Relaxed structures from a DFT study of these cases:
- a regular C-C bond near the interface of SiO2 on the polar faces of 4H-SiC (model 4)
- a regular C-C bond with added H near the interface of SiO2 on the polar faces of 4H-SiC (model 4)

They can include metastable forms and reference structures, such as a clean host or a free molecule. Learned potentials proposed many of the starting structures, and made any amorphous part.

A periodic cell (C92H9O62Si118, charge +1), relaxed in r2SCAN:
281
Lattice="11.0972 0 0 -0.4268 11.089 0 -0.2095 -0.4619 25.8273" pbc="T T T"
C 8.889 4.12 0.646
C 10.217 9.215 0.552
C 1.65 0.394 0.709
C 9.742 1.123 0.719
C 6.719 1.919 0.691
C 0.766 3.329 0.711
C 7.181 9.965 0.684
C 4.185 10.665 0.741
C 3.773 2.575 0.83
C 5.925 4.717 0.812
C 2.951 5.533 0.778
C -0.04 6.279 0.759
C 8.049 7.032 0.79
C 5.075 7.736 0.825
C 2.187 8.559 0.761
Si 6.32 0.152 1.255
Si 0.355 1.607 1.343
Si 8.456 2.372 1.299
Si 10.598 4.569 1.34
Si 1.684 6.787 1.302
Si 9.773 7.52 1.306
Si 0.809 9.747 1.306
Si 8.924 10.46 1.256
Si 3.353 0.841 1.374
Si 2.483 3.817 1.355
Si 7.632 5.305 1.372
Si 4.648 6.007 1.362
Si 6.774 8.239 1.38
Si 5.449 3.057 1.516
Si 3.845 8.97 1.512
C 6.353 0.128 3.197
C 0.367 1.598 3.234
C 8.475 2.35 3.214
C 10.606 4.558 3.236
C 1.665 6.79 3.219
C 9.768 7.524 3.217
C 0.799 9.725 3.213
C 8.916 10.461 3.183
C 3.358 0.846 3.266
C 2.494 3.813 3.256
C 7.628 5.295 3.264
C 4.659 6.018 3.265
C 6.779 8.257 3.266
C 3.813 8.986 3.347
C 5.481 3.06 3.351
Si 9.754 1.104 3.837
Si -0.05 6.292 3.844
Si 10.187 9.239 3.846
Si 7.206 9.986 3.844
Si 1.645 0.362 3.862
Si 6.784 1.833 3.882
Si 3.762 2.573 3.907
Si 0.786 3.325 3.866
Si 8.907 4.062 3.871
Si 5.928 4.799 3.909
Si 2.935 5.543 3.862
Si 8.065 7.025 3.87
Si 5.089 7.743 3.912
Si 2.079 8.498 3.879
Si 4.232 10.726 3.891
C 9.753 1.103 5.742
C -0.056 6.284 5.743
C 10.185 9.242 5.744
C 7.203 9.984 5.748
C 1.647 0.363 5.755
C 6.782 1.837 5.775
C 3.777 2.577 5.785
C 0.787 3.321 5.755
C 8.907 4.056 5.763
C 5.927 4.8 5.787
C 2.931 5.543 5.753
C 8.057 7.02 5.764
C 5.076 7.754 5.788
C 2.073 8.501 5.766
C 4.225 10.722 5.777
Si 8.057 0.609 6.399
Si 5.073 1.35 6.407
Si 2.067 2.093 6.389
Si 10.181 2.823 6.391
Si 7.206 3.563 6.406
Si 4.211 4.308 6.387
Si 1.22 5.048 6.371
Si 9.336 5.784 6.383
Si 6.35 6.524 6.407
Si 3.359 7.266 6.389
Si 0.365 8.009 6.383
Si 8.478 8.75 6.381
Si 5.502 9.486 6.402
Si 2.509 10.227 6.388
Si 10.608 10.966 6.378
C -0.062 -0.117 8.279
C 8.052 0.61 8.303
C 5.073 1.345 8.306
C 2.07 2.101 8.28
C 10.18 2.821 8.301
C 7.204 3.564 8.31
C 4.214 4.303 8.273
C 1.22 5.046 8.264
C 9.329 5.781 8.282
C 6.336 6.523 8.297
C 3.357 7.265 8.283
C 0.362 8.009 8.285
C 8.473 8.748 8.283
C 5.499 9.486 8.309
C 2.509 10.227 8.286
Si 1.653 0.378 8.888
Si 9.75 1.095 8.932
Si 6.777 1.841 8.937
Si 3.786 2.579 8.887
Si 0.788 3.332 8.905
Si 8.913 4.06 8.929
Si 5.913 4.793 8.908
Si 2.931 5.529 8.875
Si -0.058 6.272 8.885
Si 8.042 7.016 8.892
Si 5.06 7.762 8.918
Si 2.079 8.498 8.895
Si 10.177 9.252 8.895
Si 7.207 9.98 8.935
Si 4.214 10.709 8.934
C 1.659 0.388 10.764
C 9.742 1.093 10.847
C 6.776 1.843 10.841
C 3.79 2.572 10.762
C 0.784 3.338 10.811
C 8.914 4.065 10.842
C 5.903 4.787 10.802
C 2.932 5.515 10.754
C -0.054 6.272 10.771
C 8.034 7.014 10.769
C 5.053 7.763 10.825
C 2.077 8.492 10.784
C 10.181 9.257 10.784
C 7.207 9.983 10.846
C 4.211 10.703 10.847
Si 9.755 7.515 11.336
Si 3.364 0.876 11.425
Si 0.361 1.6 11.399
Si 5.467 3.057 11.44
Si 2.519 3.78 11.383
Si 7.606 5.29 11.418
Si 4.62 6.027 11.393
Si 1.662 6.749 11.361
Si 6.775 8.256 11.433
Si 0.806 9.754 11.364
Si 6.349 0.12 11.483
Si 8.478 2.345 11.49
Si 10.615 4.583 11.482
Si 3.757 8.978 11.482
Si 8.91 10.45 11.519
C 1.696 6.688 13.232
C 9.748 7.512 13.16
C 0.846 9.8 13.214
C 3.4 1.029 13.346
C 0.347 1.6 13.263
C 2.627 3.656 13.292
C 7.561 5.278 13.309
C 4.594 6.03 13.293
C 6.78 8.251 13.328
C 6.346 0.124 13.387
C 8.459 2.359 13.42
C 5.307 3.011 13.362
C 10.64 4.604 13.503
C 3.734 8.979 13.466
C 8.92 10.423 13.574
C 3.776 2.566 13.776
Si 2.929 5.436 13.798
Si 8.093 7.019 13.832
Si 1.673 0.419 13.867
Si 0.838 3.271 13.893
Si 5.814 4.766 13.901
Si 5.09 7.726 13.93
Si 1.905 8.436 13.95
Si 9.778 1.121 14.014
Si 6.726 1.86 14.015
Si 8.851 4.11 14.028
Si -0.013 6.479 13.954
Si 10.345 9.11 13.954
Si 4.188 10.761 13.979
Si 7.133 9.947 14.08
H 3.756 2.58 14.87
C 0.378 8.016 15.171
O 8.414 6.979 15.449
O 1.514 0.47 15.519
O 5.607 4.897 15.531
O 5.375 7.513 15.543
O 10.093 1.308 15.64
O 6.901 1.941 15.647
O 0.99 3.063 15.577
O 2.703 5.087 15.608
O 4.232 10.687 15.622
H 2.136 4.25 15.656
O 8.593 4.349 15.656
O 6.748 9.879 15.707
Si 0.513 1.574 16.183
H 0.368 8.084 16.252
Si 8.435 5.742 16.5
Si 5.604 6.215 16.491
Si 5.43 10.233 16.628
Si 6.688 1.877 17.247
Si 2.866 5.519 17.285
O 7.013 6.012 17.302
O 9.757 5.739 17.417
O 4.247 6.325 17.403
O 1.401 6.135 17.527
O 6.211 0.386 17.589
O 5.475 2.9 17.571
O 0.622 1.519 17.768
O 4.859 9.197 17.757
O 3.169 4.161 18.069
O 7.978 2.068 18.22
Si -0.075 6.233 18.268
O -0.401 7.783 18.587
Si 4.484 3.428 18.726
O 10.516 10.411 19.108
Si 0.254 0.903 19.224
Si 4.574 9.61 19.317
O 3.915 -0.289 19.477
O 3.782 2.255 19.516
O 0.041 5.241 19.554
Si -0.025 8.979 19.62
O 5.419 4.32 19.71
O 1.58 8.99 19.724
O 10.116 1.798 19.779
Si 8.494 1.982 19.777
O 5.95 9.995 20.009
O 1.589 0.952 20.139
Si 3.208 0.949 20.226
O 2.249 6.457 20.2
O 4.027 8.336 20.163
O 7.939 3.384 20.414
Si 2.525 8.013 20.606
O 7.958 0.759 20.706
Si 1.085 5.453 20.763
Si 6.462 3.887 20.898
O 8.254 9.275 20.922
O -0.514 8.53 21.096
Si 7.066 10.345 21.081
O 1.81 4.154 21.403
O 5.81 2.588 21.6
O 8.59 6.758 21.725
O 3.655 1.064 21.785
Si 9.157 8.274 21.801
O 6.559 5.141 21.902
O 0.397 6.196 22.021
O 2.148 8.213 22.181
Si 4.579 2.155 22.536
O 6.562 10.082 22.601
Si 7.511 6.117 22.763
O 3.79 3.51 22.945
Si 2.449 4.374 22.903
Si 1.395 7.035 23.027
O 2.618 5.959 23.285
O 6.651 7.388 23.377
O 9.188 8.58 23.404
Si 6.256 8.955 23.736
O 5.212 1.54 23.899
O 8.263 5.187 23.898
O 4.648 9.037 23.945
O 7.657 2.561 24.044
O 2.976 -0.346 24.142
O 1.016 1.442 24.107
O 10.128 3.25 24.092
O 1.473 3.941 24.087
O -0.016 10.072 24.073
O 0.333 7.479 24.165
Si 10.377 8.692 24.514
Si 8.663 3.735 24.581
Si 1.481 0.01 24.681
Si 0.48 2.85 24.694
Si 6.282 2.282 24.868
Si 3.474 9.627 24.875
O 7.046 9.476 25.055
O 5.747 3.841 25.22
O 2.462 8.327 25.197
H 9.538 0.672 25.446
H 2.779 5.08 25.515
H -0.254 5.8 25.491
H 7.8 6.57 25.527
H 3.63 2.125 25.564
H 4.807 7.279 25.559

A periodic cell (C92H9O62Si118, net moment 1 μB), relaxed in r2SCAN:
281
Lattice="11.0972 0 0 -0.4268 11.089 0 -0.2095 -0.4619 25.8273" pbc="T T T"
C 8.884 4.12 0.639
C 10.214 9.212 0.554
C 1.646 0.391 0.708
C 9.738 1.121 0.716
C 6.712 1.914 0.682
C 0.761 3.327 0.71
C 7.176 9.96 0.684
C 4.181 10.664 0.738
C 3.768 2.573 0.827
C 5.921 4.713 0.807
C 2.946 5.532 0.777
C -0.043 6.277 0.759
C 8.046 7.03 0.786
C 5.071 7.734 0.824
C 2.183 8.559 0.762
Si 6.316 0.149 1.256
Si 0.351 1.605 1.345
Si 8.45 2.37 1.296
Si 10.593 4.568 1.342
Si 1.68 6.786 1.305
Si 9.769 7.518 1.309
Si 0.806 9.745 1.312
Si 8.92 10.457 1.258
Si 3.349 0.84 1.377
Si 2.479 3.815 1.357
Si 7.627 5.302 1.371
Si 4.644 6.004 1.363
Si 6.771 8.235 1.383
Si 5.445 3.054 1.515
Si 3.842 8.969 1.514
C 6.35 0.127 3.194
C 0.364 1.597 3.233
C 8.47 2.348 3.209
C 10.602 4.556 3.234
C 1.662 6.789 3.219
C 9.764 7.523 3.216
C 0.796 9.725 3.214
C 8.913 10.46 3.181
C 3.355 0.845 3.265
C 5.477 3.058 3.348
C 2.49 3.812 3.254
C 7.624 5.293 3.26
C 4.656 6.016 3.263
C 6.776 8.254 3.265
C 3.81 8.985 3.346
Si 9.751 1.103 3.841
Si -0.053 6.29 3.849
Si 7.203 9.984 3.848
Si 1.642 0.362 3.868
Si 6.78 1.831 3.887
Si 3.759 2.572 3.913
Si 0.783 3.324 3.871
Si 8.903 4.061 3.873
Si 5.925 4.797 3.912
Si 2.932 5.541 3.867
Si 8.062 7.023 3.874
Si 5.086 7.741 3.916
Si 2.076 8.498 3.884
Si 10.184 9.238 3.85
Si 4.23 10.726 3.897
C 9.751 1.102 5.74
C -0.059 6.284 5.74
C 10.183 9.242 5.743
C 7.201 9.983 5.747
C 1.645 0.366 5.755
C 6.779 1.835 5.775
C 3.774 2.577 5.785
C 0.784 3.32 5.755
C 8.903 4.055 5.76
C 5.924 4.797 5.786
C 2.929 5.543 5.753
C 8.055 7.018 5.762
C 5.075 7.752 5.786
C 2.071 8.503 5.763
C 4.224 10.724 5.777
Si 8.056 0.608 6.405
Si 5.068 1.353 6.42
Si 2.065 2.095 6.401
Si 10.178 2.823 6.396
Si 7.203 3.562 6.412
Si 4.207 4.306 6.397
Si 1.217 5.048 6.379
Si 9.333 5.782 6.387
Si 6.347 6.521 6.412
Si 3.356 7.267 6.394
Si 0.363 8.008 6.388
Si 8.478 8.748 6.386
Si 5.501 9.485 6.407
Si 2.507 10.23 6.394
Si 10.608 10.967 6.386
C -0.058 -0.115 8.28
C 8.054 0.606 8.302
C 5.068 1.35 8.316
C 2.069 2.106 8.286
C 10.175 2.821 8.296
C 7.202 3.561 8.309
C 4.209 4.303 8.278
C 1.216 5.048 8.261
C 9.326 5.78 8.279
C 6.334 6.518 8.298
C 3.355 7.269 8.277
C 0.362 8.01 8.281
C 8.476 8.745 8.281
C 5.5 9.484 8.306
C 2.51 10.233 8.283
Si 1.658 0.385 8.903
Si 9.755 1.097 8.941
Si 6.778 1.837 8.944
Si 3.777 2.588 8.925
Si 0.781 3.335 8.92
Si 8.911 4.059 8.937
Si 5.909 4.786 8.917
Si 2.926 5.534 8.888
Si -0.061 6.271 8.894
Si 8.041 7.012 8.897
Si 5.057 7.759 8.922
Si 2.079 8.506 8.898
Si 10.182 9.253 8.902
Si 7.21 9.975 8.936
Si 4.215 10.709 8.941
C 2.925 5.53 10.743
C 1.669 0.401 10.775
C 9.752 1.091 10.847
C 6.783 1.833 10.841
C 3.771 2.592 10.805
C 0.768 3.344 10.797
C 8.909 4.067 10.843
C 5.899 4.775 10.807
C -0.061 6.275 10.768
C 8.033 7.009 10.77
C 5.055 7.756 10.82
C 2.076 8.509 10.773
C 10.189 9.26 10.783
C 7.215 9.972 10.839
C 4.219 10.699 10.845
Si 9.757 7.518 11.342
Si 3.381 0.882 11.448
Si 0.374 1.623 11.42
Si 5.463 3.036 11.448
Si 7.598 5.284 11.418
Si 4.604 6.016 11.393
Si 1.656 6.766 11.364
Si 6.773 8.248 11.432
Si 0.815 9.772 11.378
Si 6.36 0.104 11.479
Si 8.493 2.342 11.488
Si 2.471 3.827 11.473
Si 10.615 4.588 11.509
Si 3.757 8.97 11.48
Si 8.918 10.448 11.517
C 1.658 6.8 13.2
C 9.728 7.536 13.162
C 0.851 9.857 13.226
C 0.373 1.646 13.278
C 2.361 3.919 13.262
C 7.521 5.268 13.318
C 4.571 6.001 13.28
C 6.773 8.235 13.332
C 6.377 0.087 13.385
C 3.493 0.943 13.367
C 8.511 2.349 13.411
C 5.406 2.92 13.39
C 10.558 4.649 13.52
C 3.747 8.932 13.455
C 8.928 10.422 13.551
Si 5.773 4.722 13.809
Si 8.087 7.014 13.828
Si 1.712 0.479 13.882
C 4.16 2.202 13.944
Si 2.84 5.514 13.856
Si -0.019 6.511 13.943
Si 5.082 7.678 13.902
Si 1.884 8.475 13.949
Si 10.352 9.135 13.949
Si 9.821 1.111 13.999
Si 6.816 1.808 13.989
Si 0.808 3.369 13.954
Si 8.83 4.115 14.026
Si 4.223 10.679 13.971
Si 7.158 9.925 14.072
H 3.881 2.448 14.962
C 0.363 8.049 15.177
O 1.555 0.545 15.532
O 2.819 5.546 15.515
O 8.397 6.97 15.454
O 5.378 7.448 15.53
O 10.073 1.198 15.64
O 6.993 1.892 15.633
O 0.811 3.102 15.618
O 5.552 4.829 15.586
O 4.246 10.587 15.619
O 8.52 4.331 15.666
O 6.782 9.86 15.717
H 5.638 3.999 16.144
Si 0.475 1.601 16.166
H 0.338 8.11 16.258
Si 8.434 5.733 16.494
Si 5.562 6.273 16.588
Si 5.452 10.198 16.621
Si 2.85 5.516 17.112
Si 6.753 1.827 17.215
O 6.996 5.982 17.303
O 5.578 2.972 17.433
O 9.737 5.723 17.43
O 4.26 6.295 17.531
O 6.164 0.387 17.577
O 1.4 6.077 17.562
O 0.563 1.505 17.759
O 3.219 4.105 17.845
O 4.925 9.155 17.771
O 8.001 2.004 18.23
Si -0.068 6.2 18.259
Si 4.494 3.432 18.594
O -0.394 7.756 18.593
O -0.567 10.392 19.13
Si 0.259 0.889 19.209
Si 4.599 9.573 19.321
O 3.86 2.196 19.352
O 3.937 -0.329 19.468
O 5.422 4.288 19.625
O 0.011 5.232 19.576
Si -0.013 8.952 19.616
O 1.593 8.969 19.725
O 10.126 1.766 19.821
Si 8.511 1.963 19.791
O 5.97 9.973 20.017
O 1.626 0.966 20.082
Si 3.243 0.952 20.149
O 2.244 6.436 20.228
O 4.04 8.31 20.176
O 7.943 3.384 20.376
Si 2.531 7.991 20.61
O 7.944 0.765 20.735
Si 6.459 3.895 20.834
Si 1.067 5.442 20.768
O 8.277 9.292 20.941
O -0.5 8.51 21.099
Si 7.073 10.342 21.096
O 1.796 4.14 21.408
O 5.818 2.613 21.569
O 3.67 1.114 21.712
O 8.586 6.761 21.713
O 6.551 5.161 21.828
Si 9.171 8.27 21.803
O 0.389 6.178 22.039
O 2.149 8.203 22.186
Si 4.59 2.177 22.503
O 6.558 10.074 22.61
Si 7.495 6.112 22.731
O 3.805 3.528 22.926
Si 2.448 4.369 22.899
Si 1.391 7.027 23.029
O 2.614 5.951 23.292
O 6.634 7.378 23.357
O 9.191 8.563 23.409
Si 6.246 8.943 23.736
O 5.213 1.549 23.866
O 8.231 5.171 23.867
O 4.639 9.035 23.943
O 7.658 2.549 24.042
O 2.972 -0.34 24.136
O 0.988 1.431 24.105
O 10.128 3.268 24.086
O 1.492 3.916 24.091
O -0.014 10.059 24.071
O 0.335 7.471 24.173
Si 10.378 8.683 24.521
Si 8.655 3.734 24.574
Si 1.474 0.006 24.681
Si 0.474 2.846 24.694
Si 6.275 2.277 24.858
Si 3.467 9.629 24.875
O 7.041 9.452 25.055
O 5.743 3.836 25.213
O 2.454 8.332 25.196
H 9.536 0.668 25.443
H 2.774 5.079 25.514
H -0.257 5.797 25.491
H 7.796 6.569 25.522
H 3.623 2.122 25.56
H 4.803 7.277 25.558

A periodic cell (C92H9O62Si118, net moment 1 μB), relaxed in r2SCAN:
281
Lattice="11.0972 0 0 -0.4268 11.089 0 -0.2095 -0.4619 25.8273" pbc="T T T"
C 10.208 9.21 0.546
C 8.881 4.113 0.638
C 1.643 0.388 0.704
C 9.735 1.117 0.714
C 6.708 1.91 0.683
C 0.759 3.324 0.705
C 7.173 9.956 0.689
C 4.177 10.659 0.738
C 3.766 2.569 0.825
C 5.918 4.709 0.805
C 2.945 5.528 0.772
C -0.046 6.274 0.755
C 8.043 7.026 0.784
C 5.069 7.731 0.823
C 2.179 8.554 0.762
Si 6.312 0.145 1.256
Si 0.349 1.603 1.342
Si 8.448 2.365 1.295
Si 10.591 4.564 1.337
Si 1.677 6.781 1.302
Si 9.767 7.515 1.304
Si 0.801 9.741 1.306
Si 8.918 10.454 1.257
Si 3.346 0.836 1.374
Si 2.477 3.812 1.353
Si 7.625 5.298 1.367
Si 4.643 6.001 1.36
Si 6.769 8.231 1.384
Si 5.443 3.051 1.514
Si 3.839 8.965 1.513
C 6.351 0.124 3.194
C 0.365 1.595 3.229
C 8.471 2.345 3.208
C 10.603 4.554 3.23
C 1.663 6.786 3.216
C 9.766 7.521 3.212
C 0.796 9.722 3.209
C 8.914 10.457 3.179
C 3.356 0.842 3.262
C 5.478 3.056 3.346
C 2.491 3.809 3.251
C 7.625 5.29 3.257
C 4.657 6.013 3.261
C 6.777 8.252 3.264
C 3.811 8.982 3.345
Si 9.752 1.1 3.838
Si -0.052 6.288 3.844
Si 10.186 9.236 3.847
Si 7.205 9.982 3.846
Si 1.644 0.359 3.865
Si 6.781 1.829 3.885
Si 3.761 2.57 3.909
Si 0.785 3.321 3.867
Si 8.904 4.058 3.869
Si 5.926 4.795 3.909
Si 2.933 5.538 3.863
Si 8.064 7.021 3.871
Si 5.087 7.739 3.913
Si 2.077 8.495 3.88
Si 4.231 10.723 3.894
C 9.756 1.1 5.737
C 2.933 5.541 5.748
C -0.055 6.282 5.736
C 10.188 9.241 5.74
C 7.206 9.982 5.745
C 1.65 0.364 5.752
C 6.783 1.834 5.773
C 3.779 2.575 5.781
C 0.789 3.318 5.75
C 8.908 4.054 5.755
C 5.928 4.796 5.782
C 8.059 7.017 5.758
C 5.079 7.751 5.784
C 2.075 8.502 5.76
C 4.228 10.723 5.775
Si 8.061 0.606 6.402
Si 5.073 1.351 6.417
Si 2.071 2.094 6.397
Si 10.183 2.822 6.391
Si 7.208 3.56 6.407
Si 4.212 4.305 6.393
Si 1.222 5.046 6.373
Si 9.338 5.781 6.382
Si 6.352 6.52 6.407
Si 3.361 7.266 6.389
Si 0.368 8.007 6.383
Si 8.483 8.747 6.382
Si 5.505 9.485 6.404
Si 2.513 10.229 6.392
Si 10.613 10.965 6.382
C -0.048 -0.115 8.277
C 8.062 0.606 8.301
C 5.076 1.35 8.314
C 2.077 2.105 8.282
C 10.183 2.82 8.29
C 7.21 3.56 8.305
C 4.216 4.302 8.272
C 1.224 5.047 8.255
C 9.335 5.779 8.273
C 6.342 6.518 8.292
C 3.363 7.268 8.272
C 0.371 8.01 8.276
C 8.484 8.746 8.278
C 5.508 9.485 8.304
C 2.52 10.233 8.282
Si 1.668 0.385 8.901
Si 9.764 1.096 8.935
Si 6.785 1.837 8.94
Si 3.785 2.587 8.922
Si 0.79 3.334 8.913
Si 8.92 4.058 8.929
Si 5.916 4.787 8.911
Si 2.934 5.534 8.883
Si -0.052 6.271 8.886
Si 8.049 7.012 8.89
Si 5.065 7.759 8.917
Si 2.088 8.505 8.894
Si 10.192 9.253 8.897
Si 7.217 9.975 8.934
Si 4.225 10.71 8.942
C 2.936 5.53 10.735
C 1.682 0.402 10.774
C 9.765 1.091 10.844
C 6.791 1.836 10.841
C 3.782 2.591 10.802
C 0.78 3.343 10.791
C 8.921 4.066 10.836
C 5.908 4.777 10.796
C -0.049 6.276 10.759
C 8.045 7.009 10.76
C 5.066 7.757 10.81
C 2.089 8.51 10.768
C 10.202 9.261 10.777
C 7.225 9.973 10.842
C 4.232 10.702 10.851
Si 9.769 7.519 11.332
Si 0.388 1.624 11.416
Si 5.471 3.048 11.448
Si 7.605 5.284 11.407
Si 4.615 6.018 11.393
Si 1.67 6.766 11.357
Si 6.782 8.242 11.426
Si 0.829 9.772 11.374
Si 6.373 0.108 11.479
Si 3.393 0.885 11.454
Si 8.504 2.342 11.472
Si 2.483 3.828 11.467
Si 10.631 4.59 11.495
Si 3.771 8.966 11.479
Si 8.933 10.447 11.511
C 1.673 6.798 13.191
C 9.745 7.538 13.152
C 0.869 9.859 13.222
C 0.387 1.646 13.275
C 2.378 3.914 13.256
C 7.535 5.266 13.293
C 4.582 6.008 13.264
C 6.788 8.226 13.322
C 6.398 0.092 13.415
C 3.509 0.945 13.38
C 8.522 2.35 13.411
C 5.414 2.937 13.384
C 3.764 8.931 13.448
C 10.584 4.654 13.508
C 8.947 10.421 13.542
Si 8.104 6.999 13.808
Si 1.724 0.478 13.886
Si 6.81 1.833 13.93
Si 5.775 4.745 13.889
Si 2.862 5.512 13.851
Si 0 6.517 13.935
Si 5.094 7.67 13.921
Si 1.902 8.472 13.942
Si 10.37 9.133 13.941
Si 9.841 1.106 13.993
C 4.183 2.202 13.959
Si 0.829 3.367 13.954
Si 8.857 4.136 13.959
Si 4.229 10.669 13.976
Si 7.188 9.903 14.059
H 3.915 2.462 14.976
C 0.379 8.05 15.168
O 8.439 6.899 15.424
O 1.55 0.54 15.537
O 5.633 4.859 15.532
O 2.804 5.53 15.502
O 10.071 1.209 15.638
O 0.815 3.098 15.618
O 8.515 4.252 15.647
O 5.38 7.48 15.55
O 4.275 10.547 15.621
O 7.131 2.134 15.739
O 6.825 9.803 15.696
H 7.718 2.993 15.764
Si 0.479 1.601 16.175
H 0.357 8.109 16.25
Si 8.427 5.697 16.497
Si 5.583 6.175 16.505
Si 5.487 10.107 16.594
Si 2.873 5.514 17.1
O 7.021 5.969 17.301
Si 6.697 1.826 17.356
O 9.768 5.667 17.383
O 6.297 0.314 17.479
O 1.42 6.105 17.544
O 4.295 6.257 17.49
O 5.45 2.79 17.595
O 0.551 1.499 17.772
O 4.924 9.157 17.798
O 3.169 4.114 17.877
Si -0.054 6.195 18.222
O 7.966 2.033 18.322
O -0.413 7.749 18.548
Si 4.416 3.438 18.666
O 10.471 10.386 19.106
Si 0.226 0.876 19.219
Si 4.567 9.634 19.321
O 3.913 -0.246 19.396
O 3.69 2.316 19.525
O 0.02 5.245 19.552
Si -0.056 8.946 19.582
O 5.4 4.299 19.653
O 1.55 8.991 19.717
O 10.118 1.784 19.84
Si 8.507 1.982 19.877
O 5.913 10.094 20.035
O 1.566 0.909 20.129
Si 3.183 0.959 20.189
O 2.242 6.469 20.225
O 4.004 8.396 20.204
O 7.925 3.394 20.46
Si 2.499 8.028 20.61
O 7.978 0.766 20.813
Si 1.067 5.461 20.751
Si 6.417 3.892 20.869
O 8.199 9.247 20.923
O 10.541 8.495 21.057
Si 7.047 10.35 21.118
O 1.788 4.157 21.392
O 5.772 2.591 21.573
O 8.555 6.737 21.72
O 3.65 1.039 21.75
Si 9.129 8.25 21.785
O 6.499 5.146 21.88
O 0.376 6.188 22.023
O 2.113 8.225 22.186
Si 4.552 2.141 22.515
O 6.543 10.067 22.628
Si 7.473 6.096 22.751
O 3.754 3.486 22.938
Si 2.425 4.371 22.89
Si 1.375 7.03 23.02
O 2.604 5.956 23.276
O 6.627 7.369 23.381
O 9.18 8.567 23.387
Si 6.237 8.932 23.75
O 5.197 1.534 23.878
O 8.228 5.159 23.878
O 7.643 2.54 24.039
O 4.63 9.018 23.95
O 2.964 -0.354 24.137
O 1.012 1.44 24.102
O 10.111 3.233 24.085
O 1.447 3.946 24.078
O -0.032 10.07 24.068
O 0.32 7.474 24.166
Si 10.363 8.687 24.506
Si 8.646 3.718 24.574
Si 1.47 0.005 24.677
Si 0.468 2.845 24.689
Si 6.263 2.269 24.858
Si 3.459 9.619 24.877
O 7.037 9.45 25.061
O 5.735 3.83 25.211
O 2.447 8.322 25.198
H 9.532 0.665 25.441
H 2.773 5.076 25.509
H -0.258 5.795 25.487
H 7.793 6.567 25.521
H 3.621 2.119 25.559
H 4.801 7.274 25.558
